Relaxed surfaces of MgBa4AgSi2 (I4/mcm)

Miller indices refer to the conventional cell with roughly a = 12.8 Å, c = 6.2 Å. A slab's termination, or an adsorbate's site, needn't be the most stable one. Unless it was free, the lattice is the bulk crystal's, which may come from another functional.

A (211) slab (6 Ag, 24 Ba, 6 Mg and 12 Si atoms), relaxed in r2SCAN with the first 16 atoms held:
48
Lattice="9.6755 0 0 -2.8277 12.5928 0 0 0 27.9026" pbc="T T F"
Ba 5.038 9.062 12.089
Ba 1.239 2.393 12.268
Ba 6.923 0.334 12.4
Mg 3.895 5.316 12.904
Ag -2.356 11.612 12.904
Si 0.96 5.743 13.36
Si 4.366 2.443 13.629
Ba 7.494 3.797 13.768
Ba -0.646 8.795 14.134
Si 2.481 10.15 14.273
Si 5.888 6.85 14.542
Ag 9.204 0.98 14.998
Mg 2.953 7.277 14.998
Ba -0.075 12.259 15.503
Ba 5.609 10.2 15.634
Ba 1.81 3.531 15.814
Ba 5.728 4.194 7.901
Ba 0.708 11.119 7.911
Ba 5.279 8.648 8.225
Ag -0.834 8.051 8.751
Ba 9.397 0.234 9.127
Si 3.225 1.774 9.107
Ba 1.523 4.671 9.116
Mg 5.813 0.944 9.173
Si 3.471 10.973 9.648
Si 7.628 2.84 10.205
Si 4.37 6.127 10.174
Ag -1.603 9.915 10.675
Mg 4.806 3.206 10.995
Ba 7.585 6.153 11.131
Ba 1.748 8.135 11.096
Ba 0.781 12.045 11.726
Ba 6.067 0.548 16.177
Ba 5.1 4.457 16.806
Ba -0.737 6.44 16.772
Mg 2.042 9.387 16.908
Ag 8.451 2.678 17.228
Si 2.478 6.466 17.729
Si -0.78 9.752 17.698
Si 3.377 1.62 18.255
Mg 1.035 11.648 18.729
Ba 5.325 7.922 18.787
Si 3.623 10.819 18.796
Ba -2.549 12.359 18.776
Ag 7.682 4.542 19.152
Ba 1.569 3.945 19.678
Ba 6.14 1.474 19.992
Ba 1.12 8.399 20.002
